Relaxed structures: amorphous SiO2/HfO2 with an oxide layer of 75% Gd and 25% P

Each slab has the added oxide between SiO2 below and HfO2 above. Learned potentials melted, quenched and relaxed it. DFT then relaxed only its middle, for up to 12 steps.

A slab (Gd6Hf24O110P2Si24), relaxed in r2SCAN:
166
Lattice="10.5 0 0 0 10.5 0 0 0 29" pbc="T T F"
O 5.556 5.339 5.029
O 2.915 6.08 5.055
O 4.749 7.971 5.149
O 3.831 10.454 5.068
O 6.627 9.704 5.172
O 1.243 9.675 5.303
Si 4.431 6.442 5.534
O 7.293 3.114 5.581
O 9.223 9.119 5.571
Si 5.069 9.499 5.608
O 1.045 4.351 5.689
O 0.517 7.113 5.688
Si 2.395 0.167 5.866
O 1.891 1.73 5.921
Si 1.555 5.878 5.945
O 9.864 2.401 5.992
Si 6.113 4.17 6.027
Si 0.204 8.68 6.079
Si 7.862 9.688 6.249
Si 0.844 2.901 6.426
O 4.822 3.277 6.499
Si 8.362 2.306 6.558
O 8.015 0.734 6.737
O 4.457 6.346 7.148
O 5.171 9.845 7.207
O 6.718 4.893 7.366
O 2.683 10.059 7.353
O 1.917 5.953 7.526
O 7.599 8.615 7.464
O 0.293 8.938 7.686
O 8.348 3.036 8.029
O 0.941 3.118 8.039
Si 4.509 2.993 8.079
Si 3.371 5.82 8.211
Si 4.021 10.445 8.188
O 3.85 1.557 8.278
Si 7.117 3.914 8.609
O 3.652 4.265 8.628
O 5.881 2.938 8.931
Si 7.835 8.796 9.032
Si 0.177 8.564 9.274
O 9.161 7.961 9.42
O 8.063 10.372 9.414
O 3.713 6.656 9.549
Si 0.342 3.196 9.575
O 4.027 9.776 9.601
O 10.066 4.662 9.819
O 6.663 8.085 9.892
O 0.115 10.066 9.95
O 9.739 2.017 9.986
O 7.561 4.531 10.049
O 1.063 7.635 10.231
Si 9.323 0.487 10.279
O 1.479 3.178 10.697
Si 8.882 5.023 10.898
Si 4.009 6.778 11.123
Si 3.639 9.867 11.145
Si 6.888 7.355 11.321
O 8.254 6.457 11.475
O 5.559 6.458 11.558
O 4.779 0.369 11.716
O 3.826 8.32 11.658
O 2.191 10.159 11.695
O 8.827 0.227 11.83
O 2.829 6.041 11.936
O 9.601 4.656 12.344
Gd 1.459 8.163 12.273
Gd 1.443 4.446 12.395
O 7.199 8.544 12.407
Si 8.428 9.52 12.844
O 9.788 8.608 13.128
Si 4.597 0.975 13.174
O 3.633 2.312 13.179
O 5.94 1.2 13.999
O 0.995 6.364 13.992
O 3.735 10.365 14.007
O 5.221 4.129 14.144
Gd 9.229 6.397 14.103
O 8.135 10.158 14.297
Si 3.846 3.243 14.518
O 2.542 4.226 14.542
O 7.09 5.781 14.642
O 1.804 9.038 14.623
P 6.384 4.545 15.128
P 3.151 9.531 15.128
O 7.436 3.395 15.168
Gd 10.263 9.896 15.225
Hf 7.367 1.394 15.385
O 4.108 8.395 15.472
O 10.081 5.033 15.703
O 4.023 2.314 15.805
Hf 1.515 5.513 15.819
O 9.436 8.021 15.937
O 9.26 1.244 16.006
O 2.979 10.338 16.415
O 5.692 4.649 16.472
O 3.058 6.423 16.882
O 6.485 1.445 17.158
O 2.269 4.037 17.287
Hf 4.309 1.207 17.464
Hf 4.16 8.095 17.508
O 0.562 6.547 17.654
O 0.361 9.874 17.674
O 5.138 9.823 17.843
Gd 9.472 4.794 17.854
Hf 4.12 4.858 17.867
Hf 9.641 8.164 17.909
O 0.064 2.902 18.012
O 5.33 6.614 17.974
Gd 9.348 1.089 18.205
O 4.61 2.991 18.339
O 8.201 9.513 18.319
O 2.617 1.231 18.715
O 8.487 6.756 18.713
O 7.616 4.296 18.76
O 2.764 8.318 18.944
Hf 1.617 3.167 19.113
Hf 6.433 2.852 19.346
Hf 1.56 10.071 19.306
Hf 6.575 10.085 19.341
Hf 6.702 6.309 19.412
Hf 1.597 6.53 19.384
O 2.896 5.018 19.485
O 7.74 1.34 19.596
O 5.265 1.096 19.811
O 0.35 4.838 19.777
O 0.296 8.242 19.796
O 0.327 1.059 19.887
O 5.471 4.754 19.864
O 5.874 8.2 19.858
O 1.466 2.967 21.46
O 6.716 2.967 21.458
O 1.467 6.468 21.462
O 6.717 6.469 21.46
O 1.47 9.962 21.465
O 6.718 9.965 21.461
O 4.189 2.975 21.654
O 9.439 2.966 21.652
O 4.188 6.478 21.656
O 9.44 6.47 21.656
O 4.189 9.973 21.655
O 9.441 9.967 21.655
Hf 0.055 1.218 21.943
Hf 5.304 1.223 21.941
Hf 0.054 4.719 21.942
Hf 5.304 4.726 21.942
Hf 0.058 8.219 21.947
Hf 5.307 8.224 21.944
Hf 2.719 2.974 23.044
Hf 7.967 2.967 23.042
Hf 2.719 6.474 23.048
Hf 7.97 6.468 23.045
Hf 2.722 9.972 23.049
Hf 7.97 9.967 23.045
O 1.423 1.223 23.417
O 6.672 1.222 23.416
O 1.423 4.724 23.418
O 6.673 4.722 23.416
O 1.428 8.218 23.423
O 6.677 8.219 23.418
O 3.865 1.225 23.466
O 9.114 1.217 23.467
O 3.865 4.725 23.468
O 9.114 4.716 23.466
O 3.871 8.226 23.475
O 9.119 8.219 23.473

A slab (Gd6Hf24O110P2Si24), relaxed in r2SCAN:
166
Lattice="10.5 0 0 0 10.5 0 0 0 29" pbc="T T F"
O 7.792 6.409 5.033
O 9.318 0.576 5.147
O 5.131 6.697 5.141
O 4.4 3.028 5.223
O 6.5 4.325 5.186
O 0.735 9.336 5.171
O 9.634 3.344 5.317
O 1.735 3.892 5.408
O 2.828 7.731 5.43
O 7.236 1.981 5.472
O 10.344 5.91 5.524
Si 6.416 5.857 5.608
Si 8.843 1.992 5.807
Si 5.953 2.95 5.788
O 9.013 8.357 5.787
Si 0.259 4.372 5.928
Si 9.833 9.723 5.883
Si 9.035 6.769 5.989
Si 2.049 9.017 6.028
Si 3.193 3.701 6.136
O 2.794 10.474 6.136
Si 3.943 6.858 6.244
O 3.531 5.275 6.617
O 6.294 5.914 7.237
O 3.059 2.506 7.259
O 9.304 1.963 7.376
O 5.747 2.725 7.377
Si 2.815 0.906 7.488
O 4.352 7.884 7.48
O 1.593 8.544 7.511
O 9.842 10.011 7.483
O 0.318 4.396 7.555
O 8.743 6.346 7.561
Si 10.226 0.905 8.21
O 1.346 0.961 8.179
Si 7.461 5.685 8.339
O 3.918 0.04 8.374
O 7.516 4.09 8.656
Si 4.226 8.949 8.745
Si 6.228 3.171 8.812
O 1.564 6.263 8.884
Si 1.612 7.875 8.974
Si 0.654 4.92 9.061
O 3.01 8.343 9.631
O 9.661 0.862 9.675
O 7.084 6.443 9.695
O 5.483 8.952 9.731
O 9.859 5.423 9.935
O 0.461 8.535 9.886
O 1.335 3.754 9.965
O 5.558 2.879 10.13
Si 9.527 0.947 11.289
Si 6.989 6.63 11.319
Si 5.589 9.214 11.362
Si 0.349 8.644 11.506
O 5.458 0.281 11.646
Si 1.17 3.27 11.565
Si 9.843 5.707 11.561
O 8.081 1.431 11.67
O 0.143 2.02 11.728
O 6.894 8.226 11.703
O 5.68 5.899 11.868
O 9.977 9.953 11.867
O 8.259 5.806 11.952
O 10.357 7.189 11.976
O 2.528 2.676 12.168
O 0.316 4.576 12.221
O 4.332 8.607 12.218
O 1.832 8.816 12.212
Gd 6.229 2.247 12.282
O 3.203 6.264 12.516
Si 3.055 7.852 12.873
Gd 2.909 0.593 12.955
Si 4.635 5.597 13.083
O 4.793 4.048 13.463
O 4.628 0.151 14.284
O 6.548 1.769 14.322
O 2.894 8.113 14.434
O 4.894 6.307 14.528
O 1.615 0.71 14.56
P 5.434 1.138 15.147
O 10.394 7.386 15.195
O 4.367 2.267 15.437
O 9.133 4.111 15.547
O 2.527 4.398 15.638
Hf 4.62 4.417 15.714
Gd 1.058 9.289 15.717
Gd 0.435 5.418 15.913
Gd 8.355 7.972 15.905
O 6.628 4.41 15.998
Hf 4.32 7.879 16.07
O 6.167 8.494 16.102
Gd 2.184 2.168 16.164
O 9.494 9.818 16.336
O 6.008 0.575 16.407
O 3.12 9.52 16.513
P 8.055 4.459 16.581
O 8.387 5.926 16.991
O 4.18 6.022 17.016
O 1.325 0.838 17.669
O 4.138 3.412 17.705
O 1.319 6.277 17.669
O 1.21 3.531 17.773
O 8.133 3.491 17.76
O 8.066 8.506 18.036
Hf 6.272 9.772 18.009
O 4.556 8.458 18.083
O 0.941 8.89 18.086
Hf 2.729 4.896 18.182
Hf 9.627 10.017 18.362
Hf 2.861 10.061 18.501
O 7.706 0.569 18.619
O 4.778 0.516 18.691
Hf 1.006 2.331 19.43
O 9.917 1.127 19.48
Hf 4.433 2.347 19.48
Hf 8.187 2.41 19.478
O 6.376 6.179 19.471
Hf 1.011 7.369 19.455
O 2.929 6.286 19.628
O 9.833 6.309 19.564
Hf 4.753 7.242 19.642
Hf 8.106 7.193 19.606
O 2.681 1.177 19.745
O 6.282 3.082 19.927
O 2.802 3.67 19.928
O 9.821 3.506 20.025
O 2.747 8.79 20.01
O 6.275 8.786 19.957
O 9.745 8.806 19.995
O 1.048 2.382 21.617
O 4.545 2.383 21.617
O 8.046 2.383 21.619
O 1.048 7.633 21.609
O 4.549 7.634 21.609
O 8.05 7.634 21.611
O 1.048 4.909 21.807
O 4.545 4.908 21.805
O 8.047 4.91 21.807
O 1.048 10.16 21.807
O 4.553 10.162 21.806
O 8.051 10.163 21.803
Hf 2.796 3.791 22.099
Hf 6.296 3.794 22.097
Hf 9.796 3.794 22.098
Hf 2.8 9.046 22.09
Hf 6.301 9.046 22.09
Hf 9.798 9.045 22.093
Hf 1.049 1.129 23.201
Hf 4.551 1.129 23.2
Hf 8.05 1.129 23.201
Hf 1.049 6.381 23.195
Hf 4.547 6.382 23.193
Hf 8.048 6.382 23.195
O 2.796 2.422 23.575
O 6.293 2.426 23.573
O 9.8 2.424 23.573
O 2.799 5.232 23.624
O 6.296 5.236 23.619
O 9.797 5.234 23.622
O 2.797 7.674 23.562
O 6.298 7.677 23.564
O 9.801 7.675 23.567
O 2.801 10.48 23.62
O 6.303 10.482 23.622
O 9.796 10.481 23.625

A slab (Gd6Hf24O110P2Si24), relaxed in r2SCAN:
166
Lattice="10.5 0 0 0 10.5 0 0 0 30" pbc="T T F"
O 3.676 7.601 5.423
O 5.307 5.463 5.638
O 3.082 10.198 5.556
O 2.122 2.226 5.719
O 2.661 4.949 5.713
O 0.123 4.007 5.914
O 5.762 9.239 5.929
Si 3.829 6.07 6.02
O 0.396 0.261 6.147
Si 4.127 9.036 6.102
O 7.866 4.524 6.171
O 7.292 7.121 6.163
O 8.358 9.813 6.226
Si 1.979 0.696 6.295
O 8.884 2.026 6.272
Si 1.704 3.715 6.276
Si 6.698 5.622 6.519
Si 9.169 3.607 6.597
Si 7.172 8.71 6.595
Si 9.377 0.523 6.725
O 3.804 6.419 7.603
O 4.008 9.13 7.718
O 2.336 0.606 7.89
O 1.901 3.538 7.878
O 6.119 5.39 8.07
O 9.402 3.874 8.182
O 7.287 8.563 8.229
O 9.405 0.626 8.352
O 8.967 6.445 8.466
Si 3.455 10.267 8.714
Si 4.685 5.792 8.794
Si 9.754 5.168 9.087
O 0.86 5.498 9.139
Si 8.414 7.812 9.14
O 4.608 0.813 9.236
Si 2.062 4.361 9.252
O 3.666 4.646 9.361
O 9.613 8.821 9.552
Si 9.749 10.437 9.777
O 3.119 9.202 9.947
O 4.599 6.871 9.987
O 0.698 0.308 10.404
O 7.519 7.422 10.44
O 1.693 3.507 10.57
O 9.322 4.914 10.594
O 8.59 0.468 10.769
Si 4.656 1.275 10.827
Si 3.893 8.072 10.839
O 4.73 2.829 11.268
O 6.026 0.634 11.405
O 3.218 0.785 11.422
O 5.268 8.619 11.514
Si 1.636 0.547 11.733
Si 6.718 7.959 11.716
Si 7.495 0.283 11.919
O 2.889 7.667 12.059
Si 1.51 3.433 12.18
Si 9.48 5.198 12.181
O 7.559 9.2 12.407
O 1.125 1.889 12.495
O 0.312 4.383 12.718
O 8.129 4.446 12.748
O 9.475 6.704 12.668
O 1.49 9.788 12.713
Si 4.485 3.333 12.821
O 2.901 3.839 12.94
O 6.742 6.824 12.86
O 5.492 4.602 13.025
O 7.899 1.161 13.204
Si 6.898 5.273 13.406
Si 2.383 8.585 13.351
O 4.778 2.239 13.932
O 3.617 9.063 14.227
O 1.22 7.821 14.272
Gd 8.57 7.907 14.31
P 8.268 0.862 14.72
O 9.041 10.059 14.76
O 7.364 5.462 14.948
O 9.016 2.095 15.149
O 6.898 0.699 15.436
O 6.656 8.165 15.41
O 10.007 6.569 15.583
P 0.937 7.173 15.681
Gd 5.12 9.587 15.665
O 4.709 4.733 15.793
Gd 5.783 2.798 15.855
O 1.962 6.121 15.941
Gd 9.296 4.154 16.052
Gd 2.7 4.056 16.247
Gd 5.843 6.384 16.519
O 0.882 8.28 16.732
O 0.66 3.421 16.945
O 4.016 2.4 16.995
O 7.554 3.461 16.98
O 4.39 8.071 17.096
O 2.869 4.584 18.481
O 6.804 6.712 18.465
O 6.01 1.725 18.613
O 9.398 1.923 18.688
O 9.334 4.47 18.653
Hf 0.667 8.66 18.748
O 9.331 9.667 18.676
O 2.429 9.838 18.674
O 5.854 4.274 18.792
Hf 7.622 3.021 18.942
Hf 0.525 3.091 18.921
O 5.988 9.341 18.883
O 2.314 2.138 18.962
Hf 4.251 2.918 18.951
Hf 3.954 8.459 18.992
O 9.761 7.234 19.186
Hf 7.828 8.285 19.237
O 2.086 7.325 19.327
O 4.413 6.796 20.049
Hf 5.957 0.405 20.217
Hf 9.395 0.54 20.242
Hf 2.68 5.591 20.167
Hf 6.068 5.674 20.202
Hf 2.364 0.607 20.29
Hf 9.332 5.634 20.267
O 4.237 1.534 20.437
O 7.654 1.583 20.491
O 0.75 4.632 20.507
O 0.565 1.673 20.56
O 0.675 9.602 20.633
O 4.208 4.317 20.74
O 7.717 4.314 20.663
O 7.711 6.891 20.721
O 4.144 9.579 20.712
O 7.739 9.597 20.758
O 5.957 0.253 22.348
O 2.456 0.25 22.354
O 9.447 0.252 22.35
O 2.458 5.501 22.358
O 5.961 5.504 22.36
O 9.45 5.503 22.362
O 2.461 2.973 22.547
O 9.456 2.976 22.55
O 2.46 8.223 22.55
O 9.459 8.222 22.55
O 5.958 2.975 22.552
O 5.962 8.222 22.553
Hf 0.709 4.089 22.839
Hf 4.21 4.089 22.841
Hf 7.707 4.092 22.844
Hf 0.708 9.337 22.835
Hf 4.212 9.336 22.834
Hf 7.709 9.338 22.834
Hf 2.459 1.5 23.937
Hf 5.957 1.498 23.937
Hf 9.455 1.501 23.936
Hf 2.46 6.752 23.942
Hf 5.961 6.751 23.946
Hf 9.458 6.753 23.946
O 0.701 0.205 24.306
O 4.211 0.202 24.307
O 7.704 0.205 24.308
O 0.71 5.455 24.314
O 4.209 5.455 24.316
O 7.706 5.455 24.324
O 0.71 2.645 24.359
O 4.206 2.645 24.366
O 7.707 2.647 24.366
O 0.709 7.898 24.364
O 4.21 7.897 24.364
O 7.712 7.9 24.368

A slab (Gd6Hf24O110P2Si24), relaxed in r2SCAN:
166
Lattice="10.5 0 0 0 10.5 0 0 0 29" pbc="T T F"
O 2.317 4.683 5.13
O 4.77 3.497 5.323
O 10.159 4.002 5.292
O 4.715 6.122 5.401
O 7.372 3.883 5.682
Si 3.841 4.795 5.722
O 1.594 2.268 5.904
Si 1.159 3.825 5.919
O 6.919 7.622 5.934
O 6.469 1.469 6.156
Si 6.066 3.047 6.207
Si 8.874 3.632 6.244
O 2.811 0.039 6.276
O 8.157 9.908 6.277
Si 5.41 7.195 6.411
O 8.982 2.022 6.537
O 4.389 8.449 6.479
O 9.612 7.793 6.691
Si 7.846 0.887 6.833
Si 8.081 8.376 6.818
Si 2.26 1.358 7.053
Si 3.17 9.232 7.17
O 3.602 4.779 7.322
O 1.856 8.238 7.336
O 1.033 4.197 7.505
O 8.996 4.578 7.567
O 5.712 3.369 7.778
Si 0.318 7.854 7.812
O 3.384 2.216 7.865
O 5.585 6.609 7.926
O 1.217 0.791 8.155
Si 4.162 3.597 8.264
O 7.768 0.681 8.419
Si 10.361 4.846 8.419
O 7.567 8.204 8.377
O 3.718 9.927 8.546
O 0.245 6.421 8.585
O 10.392 9.069 8.788
Si 6.7 7.008 9.063
Si 0.624 10.391 9.309
O 7.516 5.682 9.539
O 4.025 4.204 9.73
O 10.307 4.103 9.848
Si 7.077 0.783 9.888
O 10.187 0.987 9.994
O 5.84 10.231 10
Si 4.221 10.124 10.09
O 6.736 2.211 10.452
O 1.485 9.668 10.497
O 6.313 7.307 10.654
O 3.651 0.973 10.843
O 3.943 8.751 10.925
O 8.122 0.163 11.113
Si 7.107 5.713 11.182
Si 4.145 4.67 11.256
Si 9.777 4.029 11.38
O 8.204 4.431 11.44
Si 9.574 0.893 11.46
O 5.741 4.773 11.647
O 3.445 6.116 11.63
O 9.774 8.245 11.676
Si 0.67 8.995 11.773
O 9.546 2.438 11.95
O 3.344 3.488 12.049
Si 3.43 7.719 12.03
Si 3.622 1.853 12.254
O 0.104 0 12.399
O 0.239 4.798 12.364
O 1.859 8.054 12.432
Gd 7.74 8.666 12.516
Gd 7.042 2.752 12.562
O 7.571 6.472 12.597
O 5.052 1.826 12.996
O 2.646 1.172 13.357
O 4.38 7.897 13.37
O 8.446 0.752 13.635
O 6.269 10.14 13.912
Gd 1.498 5.36 14.036
O 8.191 3.973 14.069
Gd 0.495 1.015 14.496
Hf 8.463 6.021 14.456
O 8.379 8.04 14.602
P 7.339 0.455 14.656
O 2.933 9.322 14.809
Gd 4.28 0.602 14.912
O 1.788 3.361 14.861
P 3.796 8.073 14.882
O 10.28 5.976 15.04
O 6.711 1.814 15.104
O 3.091 6.752 15.127
O 0.205 9.629 15.401
O 9.561 2.019 15.849
O 4.966 8.412 15.817
O 7.772 10.235 15.889
Hf 8.054 3.36 15.966
O 7.434 5.406 16.019
O 3.942 2.493 16.253
Si 2.319 2.779 16.259
Hf 9.233 8.942 16.332
O 1.571 1.334 16.548
Gd 5.607 5.654 17.406
O 3.929 0.12 17.484
O 6.682 3.418 17.504
O 1.658 3.636 17.474
O 9.272 3.721 17.56
O 6.734 7.562 17.684
Hf 10.325 1.995 17.803
O 9.369 0.154 17.9
O 6.345 0.395 17.864
Hf 5.174 2.108 18.05
O 4.044 7.206 18.003
O 9.442 7.9 17.993
Hf 5.324 9.003 18.013
O 4.293 4.113 18.37
Hf 2.748 0.238 19.153
Hf 7.85 0.476 19.206
Hf 2.613 3.741 19.227
Hf 8.063 3.923 19.21
Hf 8.08 7.169 19.18
Hf 2.613 7.49 19.286
O 9.093 2.122 19.45
O 1.326 1.928 19.476
O 3.813 1.93 19.466
O 6.599 5.533 19.491
O 9.121 5.538 19.5
O 1.454 9.109 19.543
O 1.867 5.628 19.629
O 4.018 9.145 19.578
O 6.567 2.121 19.702
O 6.897 9.104 19.658
O 2.618 0.326 21.3
O 7.87 0.319 21.308
O 2.616 3.828 21.304
O 7.867 3.825 21.307
O 2.612 7.335 21.302
O 7.864 7.324 21.306
O 0.092 0.327 21.495
O 5.344 0.326 21.5
O 0.091 3.828 21.496
O 5.343 3.826 21.501
O 0.087 7.328 21.495
O 5.339 7.326 21.498
Hf 1.209 2.077 21.785
Hf 6.459 2.075 21.793
Hf 1.205 5.579 21.786
Hf 6.456 5.578 21.792
Hf 1.208 9.078 21.784
Hf 6.457 9.076 21.791
Hf 3.871 0.324 22.885
Hf 9.126 0.323 22.887
Hf 3.872 3.825 22.888
Hf 9.123 3.825 22.889
Hf 3.868 7.327 22.886
Hf 9.121 7.326 22.888
O 2.58 2.078 23.257
O 5.02 2.075 23.314
O 7.832 2.078 23.263
O 10.272 2.075 23.308
O 2.576 5.581 23.257
O 5.017 5.576 23.314
O 7.83 5.578 23.262
O 10.27 5.576 23.311
O 2.579 9.082 23.258
O 5.019 9.074 23.313
O 7.83 9.075 23.264
O 10.272 9.076 23.311

A slab (Gd6Hf24O110P2Si24), relaxed in r2SCAN:
166
Lattice="10.5 0 0 0 10.5 0 0 0 30" pbc="T T F"
O 1.498 8.148 5.357
O 4.139 8.991 5.487
O 9.318 9.075 5.459
O 6.758 9.815 5.726
O 3.448 6.298 5.777
Si 2.994 7.885 5.96
Si 0.307 8.926 6.148
O 0.81 10.486 6.251
Si 5.265 9.789 6.413
Si 8.231 9.89 6.385
O 5.073 0.924 6.587
O 8.931 0.849 6.776
O 4.364 3.748 6.817
O 0.397 2.699 7.029
Si 3.603 5.219 7.037
Si 0.012 1.104 7.139
Si 4.455 2.186 7.424
O 2.082 4.79 7.468
O 2.952 1.601 7.622
O 2.825 8.132 7.567
O 10.45 8.149 7.566
O 5.263 8.869 7.79
O 8.076 9.159 7.818
Si 1.056 3.74 8.138
O 4.382 6.175 8.145
O 8.307 6.559 8.237
Si 4.171 7.804 8.426
Si 9.045 8.014 8.396
O 0.596 0.721 8.638
O 5.297 2.321 8.823
O 6.665 4.502 8.938
O 10.365 4.466 8.944
Si 2.056 1.378 8.956
O 1.787 2.927 9.367
Si 7.565 5.75 9.45
Si 5.818 3.452 9.845
O 9.457 8.261 9.937
O 4.118 8.071 10.005
O 2.754 0.542 10.125
Si 9.844 4.159 10.447
O 6.743 6.773 10.415
O 8.61 5.189 10.538
O 9.33 2.642 10.747
O 4.605 4.123 10.693
O 6.757 2.743 10.912
Si 9.578 8.434 11.516
O 0.341 4.579 11.607
Si 4.126 8.253 11.608
Si 3.159 0.646 11.688
Si 8.063 2.405 11.775
O 4.051 1.914 12.008
Si 6.938 7.141 11.996
O 4.008 9.816 12.025
O 10.172 9.872 11.992
O 8.067 8.336 12.125
Si 4.183 3.55 12.182
O 0.14 7.398 12.181
O 2.812 7.501 12.155
O 7.893 0.957 12.388
O 5.467 7.724 12.367
O 1.816 0.729 12.622
O 2.77 4.13 12.659
O 8.307 3.471 13.002
O 7.454 5.988 12.989
Si 1.503 7.499 13.092
Si 0.664 10.275 13.201
O 5.295 3.772 13.292
Hf 1.021 4.503 13.376
Si 8.1 4.798 13.906
O 1.432 8.959 13.867
O 1.559 6.26 14.087
Gd 8.025 10.435 14.222
O 10.279 0.207 14.497
O 0.989 2.795 14.479
O 9.606 5.102 14.553
O 7.998 8.336 14.984
O 7.067 4.55 15.135
Gd 5.483 2.801 15.175
O 7.096 1.325 15.599
O 3.262 2.607 15.59
P 1.766 2.703 15.791
O 0.002 7.6 16.124
Si 8.911 7.976 16.223
Gd 0.834 9.809 16.347
O 4.075 6.481 16.448
O 1.432 4.067 16.536
O 1.267 1.561 16.682
Hf 10.175 5.387 16.686
Gd 6.32 5.761 16.797
O 2.754 8.727 16.805
O 8.408 6.628 17.004
O 9.044 9.401 17.123
O 9.124 3.914 17.153
O 5.9 3.504 17.302
P 3.779 7.693 17.279
Gd 7.941 2.22 17.527
O 5.181 8.32 17.582
O 0.457 5.476 18.636
O 3.179 7.348 18.704
Gd 1.99 3.708 18.816
O 0.593 10.157 18.795
O 3.811 2.295 18.907
O 6.536 5.429 18.919
O 7.006 0.006 18.98
O 3.765 4.899 19.066
O 9.273 1.283 19.246
Hf 8.948 9.436 19.155
Hf 5.377 3.625 19.316
O 3.684 9.928 19.346
Hf 5.612 9.061 19.456
O 7.253 2.831 19.574
Hf 1.925 8.835 19.554
O 10.311 7.994 19.711
O 7.513 8.063 19.656
O 1.717 2.151 20.407
Hf 0.232 0.914 20.54
Hf 3.621 1.119 20.506
Hf 0.223 6.186 20.511
Hf 7.084 1.192 20.642
Hf 3.615 6.171 20.582
Hf 7.02 6.289 20.57
O 5.205 7.477 20.599
O 5.291 2.206 20.897
O 1.981 7.407 20.901
O 1.849 4.912 20.984
O 8.871 5.453 20.989
O 5.378 4.961 21.109
O 1.824 10.167 21.093
O 5.496 10.267 21.093
O 8.887 10.267 21.104
O 0.13 0.931 22.715
O 3.615 0.924 22.709
O 7.134 0.926 22.714
O 0.131 6.181 22.71
O 3.631 6.177 22.713
O 7.113 6.18 22.715
O 3.624 3.648 22.896
O 0.125 3.658 22.912
O 7.119 3.654 22.902
O 0.13 8.904 22.902
O 3.628 8.9 22.904
O 7.131 8.904 22.912
Hf 1.877 4.771 23.193
Hf 5.37 4.773 23.197
Hf 8.872 4.769 23.195
Hf 1.878 10.021 23.195
Hf 5.377 10.015 23.194
Hf 8.881 10.023 23.201
Hf 0.126 2.185 24.299
Hf 3.622 2.184 24.291
Hf 7.122 2.187 24.293
Hf 0.13 7.437 24.293
Hf 3.627 7.433 24.297
Hf 7.126 7.433 24.299
O 1.873 0.893 24.671
O 5.372 0.893 24.657
O 8.88 0.895 24.672
O 1.879 3.335 24.721
O 5.369 3.333 24.721
O 8.868 3.334 24.721
O 1.879 6.144 24.665
O 5.372 6.141 24.675
O 8.875 6.144 24.661
O 1.877 8.585 24.723
O 5.376 8.583 24.724
O 8.882 8.583 24.724
